Relaxed point defects in MoSe2 (R3m)

Each is one defect in a periodic cell, named by the atoms that it adds and removes. Nearby atoms may have rearranged, and its site needn't be the most stable one. Unless it was free, the lattice is the bulk crystal's, which may come from another functional.

One interstitial N atom (Mo16NSe32, charge -3), loosely relaxed in r2SCAN+rVV10:
49
Lattice="6.6165 -3.82 -6.5329 0 7.64 -6.5329 6.6165 3.82 6.5329" pbc="T T T"
Se 6.63 3.834 -8.22
Se 11.583 6.69 -7.979
Mo 6.641 1.906 -6.581
Mo 9.895 1.934 -6.578
Mo 4.959 4.774 -6.571
Mo 11.578 4.69 -6.458
Mo 1.649 4.784 -6.532
Mo 8.271 4.785 -6.533
Mo 0.114 7.667 -6.467
Se 6.627 -1.859 -4.857
Se 4.959 0.968 -4.928
Se 8.27 0.952 -4.899
Se 3.317 3.812 -4.9
Se 6.603 3.813 -4.901
Se 4.964 6.699 -4.917
Se 11.574 6.698 -4.878
Se 9.88 3.789 -4.835
Se 1.707 6.665 -4.809
Se 8.218 6.668 -4.812
Se 8.297 -0.97 -1.706
Se 4.957 -0.942 -1.675
Se 3.292 1.9 -1.708
Se 6.628 1.9 -1.71
Se 9.933 1.883 -1.69
Se 1.655 4.77 -1.731
Se 4.959 4.804 -1.699
Se 8.263 4.77 -1.729
Se 11.578 4.765 -1.69
Se 3.322 7.679 -1.67
Se 6.596 7.678 -1.669
Se 9.902 7.656 -1.689
Mo 4.959 2.868 -0.064
Mo 8.296 2.856 -0.051
Mo 3.254 -0.018 -0.033
Mo 6.67 -0.021 -0.039
Mo 1.633 2.86 -0.048
Mo 11.574 2.859 -0.028
Mo 9.898 5.727 -0.049
Mo 6.642 5.754 -0.043
Mo 9.805 0.034 0.058
Se 3.302 1.922 1.602
Se 6.621 1.919 1.599
Se 4.958 4.787 1.578
Se 8.269 4.771 1.631
Se 9.91 1.96 1.679
Se 6.655 7.607 1.699
N 5.009 2.784 3.406
Se 8.239 2.853 4.833
Se 6.604 5.701 4.852

One interstitial N atom (Mo32NSe64, charge -1), loosely relaxed in r2SCAN+rVV10:
97
Lattice="-13.2329 0 0 -6.6165 -11.46 0 -6.6165 -3.82 13.0658" pbc="T T T"
Se -11.553 -0.967 1.548
Se -16.548 -9.553 1.598
Se -9.912 -9.553 1.598
Se -13.231 -9.546 1.619
Se -6.615 -9.522 1.551
Se -14.883 -6.684 1.619
Se -11.578 -6.683 1.619
Se -8.27 -6.693 1.619
Se -4.959 -6.692 1.622
Se -13.23 -3.805 1.598
Se -9.933 -3.814 1.618
Se -6.614 -3.817 1.627
Se -3.296 -3.812 1.621
Se -1.675 -0.966 1.551
Se -8.276 -0.947 1.621
Se -4.952 -0.947 1.621
Se -19.817 -11.474 3.838
Se -13.232 -11.455 4.89
Se -14.907 -8.608 4.892
Se -11.558 -8.606 4.889
Se -6.614 -5.76 4.896
Se -16.534 -5.734 4.892
Se -13.231 -5.709 4.892
Se -9.928 -5.733 4.892
Se -4.935 -2.852 4.897
Se -8.295 -2.85 4.896
Se -16.658 -11.446 4.96
Se -9.809 -11.446 4.955
Se -18.238 -8.704 4.961
Se -8.229 -8.7 4.959
Se -14.813 -2.779 4.959
Se -11.649 -2.779 4.963
N -19.842 -11.462 5.699
Mo -13.231 -13.369 6.54
Mo -13.232 -7.642 6.535
Mo -18.192 -4.776 6.541
Mo -8.269 -4.776 6.54
Mo -23.144 -13.364 6.586
Mo -16.552 -13.365 6.589
Mo -14.901 -10.512 6.56
Mo -11.562 -10.509 6.557
Mo -19.849 -7.653 6.588
Mo -16.552 -7.651 6.56
Mo -9.914 -7.65 6.558
Mo -14.882 -4.763 6.561
Mo -11.58 -4.764 6.562
Mo -19.848 -13.289 6.72
Mo -21.428 -10.549 6.713
Mo -18.267 -10.548 6.722
Se -13.229 -11.462 8.199
Se -14.88 -8.594 8.198
Se -11.583 -8.593 8.199
Se -16.542 -5.73 8.202
Se -13.231 -5.741 8.201
Se -9.918 -5.729 8.202
Se -6.615 -5.715 8.208
Se -8.255 -2.873 8.207
Se -4.972 -2.872 8.207
Se -16.508 -11.47 8.27
Se -9.952 -11.467 8.264
Se -18.186 -8.564 8.271
Se -8.281 -8.568 8.266
Se -14.908 -2.89 8.268
Se -11.556 -2.891 8.269
Se -19.851 -11.461 8.488
Se -23.147 -13.362 11.347
Se -16.549 -13.363 11.346
Se -13.23 -13.356 11.329
Se -19.849 -7.649 11.345
Se -18.183 -4.777 11.328
Se -8.278 -4.777 11.328
Se -19.847 -13.377 11.375
Se -21.51 -10.497 11.375
Se -18.184 -10.498 11.377
Se -14.883 -10.484 11.359
Se -11.576 -10.483 11.361
Se -16.521 -7.647 11.358
Se -13.23 -7.639 11.38
Se -9.939 -7.647 11.36
Se -14.867 -4.782 11.359
Se -11.592 -4.783 11.359
Mo -21.501 -12.412 13.019
Mo -18.193 -12.413 13.02
Mo -14.888 -12.401 12.989
Mo -11.575 -12.4 12.991
Mo -19.848 -9.547 13.02
Mo -16.534 -9.545 13.03
Mo -13.23 -9.548 13.032
Mo -9.927 -9.544 13.032
Mo -18.186 -6.692 12.987
Mo -14.885 -6.682 13.031
Mo -11.575 -6.682 13.031
Mo -8.278 -6.69 12.989
Mo -16.527 -3.821 12.989
Mo -13.23 -3.822 13.03
Mo -9.934 -3.821 12.99
Mo -6.616 -3.818 12.98

One interstitial N atom (Mo32NSe64, charge +1), loosely relaxed in r2SCAN+rVV10:
97
Lattice="-13.2329 0 0 -6.6165 -11.46 0 -6.6165 -3.82 13.0658" pbc="T T T"
Mo -9.928 -0.01 -0.001
Se -16.544 -9.55 1.651
Se -13.235 -9.536 1.662
Se -9.923 -9.513 1.704
Se -6.617 -9.538 1.663
Se -14.876 -6.693 1.661
Se -11.578 -6.686 1.65
Se -8.268 -6.687 1.654
Se -4.973 -6.692 1.661
Se -3.308 -3.89 1.668
Se -13.195 -3.84 1.708
Se -9.924 -3.819 1.655
Se -6.653 -3.84 1.709
Se -11.569 -0.961 1.663
Se -8.283 -0.959 1.662
Se -5.025 -0.919 1.667
Se -1.594 -0.92 1.667
Se -19.854 -11.463 4.872
Se -16.541 -11.463 4.874
Se -13.229 -11.462 4.873
Se -9.925 -11.461 4.876
Se -18.197 -8.594 4.874
Se -14.883 -8.593 4.874
Se -11.578 -8.594 4.878
Se -8.27 -8.593 4.877
Se -16.541 -5.725 4.872
Se -13.231 -5.731 4.878
Se -9.925 -5.73 4.876
Se -6.618 -5.731 4.877
Se -14.888 -2.865 4.876
Se -11.577 -2.866 4.877
Se -8.271 -2.867 4.877
Se -4.96 -2.864 4.875
Mo -18.197 -10.505 6.527
Mo -14.887 -10.505 6.527
Mo -11.579 -10.504 6.532
Mo -8.271 -10.504 6.53
Mo -16.542 -7.639 6.527
Mo -13.231 -7.639 6.536
Mo -9.925 -7.638 6.534
Mo -6.617 -7.639 6.534
Mo -14.887 -4.775 6.531
Mo -11.577 -4.775 6.534
Mo -8.273 -4.776 6.534
Mo -4.963 -4.774 6.53
Mo -13.233 -1.91 6.531
Mo -9.925 -1.911 6.534
Mo -6.617 -1.91 6.53
Mo -3.308 -1.909 6.532
Se -19.849 -11.459 8.188
Se -16.542 -11.456 8.185
Se -13.234 -11.459 8.188
Se -9.925 -11.459 8.191
Se -18.192 -8.597 8.186
Se -14.888 -8.595 8.186
Se -11.575 -8.595 8.191
Se -8.271 -8.595 8.19
Se -16.542 -5.731 8.188
Se -13.232 -5.727 8.191
Se -9.925 -5.73 8.197
Se -6.617 -5.727 8.189
Se -14.886 -2.865 8.19
Se -11.58 -2.865 8.189
Se -8.269 -2.867 8.189
Se -4.962 -2.865 8.189
Se -23.16 -13.371 11.414
Se -19.854 -13.356 11.403
Se -13.231 -13.359 11.401
Se -16.54 -13.331 11.355
Se -21.494 -10.514 11.403
Se -18.195 -10.506 11.409
Se -14.885 -10.505 11.406
Se -11.588 -10.513 11.402
Se -19.811 -7.66 11.354
Se -13.269 -7.66 11.352
Se -9.924 -7.711 11.403
Se -16.54 -7.639 11.407
Se -18.184 -4.779 11.402
Se -14.901 -4.778 11.404
Se -11.651 -4.735 11.397
Se -8.203 -4.737 11.398
Mo -26.421 -15.253 13.064
Mo -19.896 -15.253 13.063
Mo -16.543 -15.165 13.062
Mo -21.499 -12.411 13.064
Mo -18.177 -12.418 13.062
Mo -14.903 -12.416 13.062
Mo -11.589 -12.411 13.064
Mo -23.158 -9.6 13.063
Mo -19.842 -9.532 13.063
Mo -16.539 -9.549 13.063
Mo -13.241 -9.532 13.062
Mo -21.397 -6.747 13.064
Mo -18.204 -6.699 13.063
Mo -14.877 -6.699 13.063
Mo -11.685 -6.745 13.064
N -9.924 -5.74 13.055

One interstitial N atom (Mo32NSe64, atomic moments summing to 0.7 μB), relaxed in r2SCAN+rVV10:
97
Lattice="-13.2329 0 0 -6.6165 -11.46 0 -6.6165 -3.82 13.0658" pbc="T T T"
Mo -14.887 -8.595 0
Mo -8.271 -8.594 -0.001
Mo -9.924 -5.729 -0.001
Mo -11.579 -2.865 -0.001
Mo -8.271 -2.865 -0.001
Mo -4.964 -2.865 0
Mo -1.654 -2.864 0.001
Mo -3.308 0 0.002
Mo 0 0.001 0.002
Se -16.542 -9.55 1.658
Se -13.232 -9.549 1.658
Se -9.926 -9.549 1.658
Se -6.616 -9.548 1.658
Se -14.886 -6.684 1.658
Se -11.577 -6.684 1.657
Se -8.27 -6.684 1.657
Se -4.961 -6.684 1.657
Se -13.233 -3.821 1.658
Se -9.924 -3.82 1.658
Se -6.618 -3.821 1.658
Se -3.309 -3.82 1.658
Se -11.577 -0.955 1.658
Se -8.269 -0.955 1.657
Se -4.963 -0.955 1.658
Se -1.653 -0.954 1.665
Se -19.765 -11.413 4.847
Se -10.01 -11.412 4.846
Se -8.269 -8.566 4.833
Se -14.887 -2.962 4.848
Se -11.552 -2.879 4.833
Se -4.988 -2.88 4.832
Se -16.529 -11.468 4.875
Se -13.245 -11.467 4.876
Se -18.196 -8.581 4.874
Se -14.888 -8.596 4.883
Se -11.58 -8.582 4.877
Se -16.553 -5.737 4.876
Se -13.221 -5.738 4.876
Se -9.924 -5.73 4.879
Se -6.617 -5.73 4.876
Se -8.27 -2.866 4.877
N -21.503 -12.417 6.535
Mo -18.153 -10.48 6.534
Mo -14.889 -10.515 6.533
Mo -11.62 -10.481 6.535
Mo -8.272 -10.409 6.534
Mo -16.551 -7.636 6.533
Mo -13.228 -7.636 6.533
Mo -9.905 -7.638 6.534
Mo -6.635 -7.636 6.533
Mo -14.888 -4.823 6.534
Mo -11.568 -4.758 6.534
Mo -8.27 -4.774 6.534
Mo -4.975 -4.759 6.534
Mo -13.149 -1.96 6.536
Mo -3.393 -1.959 6.536
Mo -9.931 -1.927 6.534
Mo -6.609 -1.927 6.534
Se -16.529 -11.467 8.195
Se -13.247 -11.466 8.194
Se -19.764 -11.41 8.224
Se -10.009 -11.411 8.226
Se -18.196 -8.581 8.195
Se -14.889 -8.596 8.185
Se -11.581 -8.58 8.194
Se -8.27 -8.566 8.236
Se -16.554 -5.739 8.194
Se -13.221 -5.74 8.194
Se -9.924 -5.73 8.191
Se -6.617 -5.729 8.193
Se -14.887 -2.964 8.227
Se -11.551 -2.88 8.238
Se -8.27 -2.866 8.193
Se -4.988 -2.88 8.24
Se -23.156 -13.369 11.406
Se -19.85 -13.369 11.407
Se -16.541 -13.371 11.409
Se -13.233 -13.371 11.41
Se -21.503 -10.507 11.407
Se -18.193 -10.503 11.406
Se -14.887 -10.505 11.408
Se -11.579 -10.504 11.406
Se -19.849 -7.639 11.408
Se -16.541 -7.64 11.408
Se -13.233 -7.64 11.407
Se -9.925 -7.639 11.41
Se -18.196 -4.775 11.41
Se -14.886 -4.775 11.406
Se -11.578 -4.776 11.41
Se -8.269 -4.774 11.411
Mo -18.196 -12.414 13.063
Mo -11.579 -12.414 13.063
Mo -19.849 -9.55 13.063
Mo -13.233 -9.549 13.064
Mo -9.924 -9.55 13.064
Mo -16.541 -3.82 13.063
Mo -13.233 -3.819 13.064
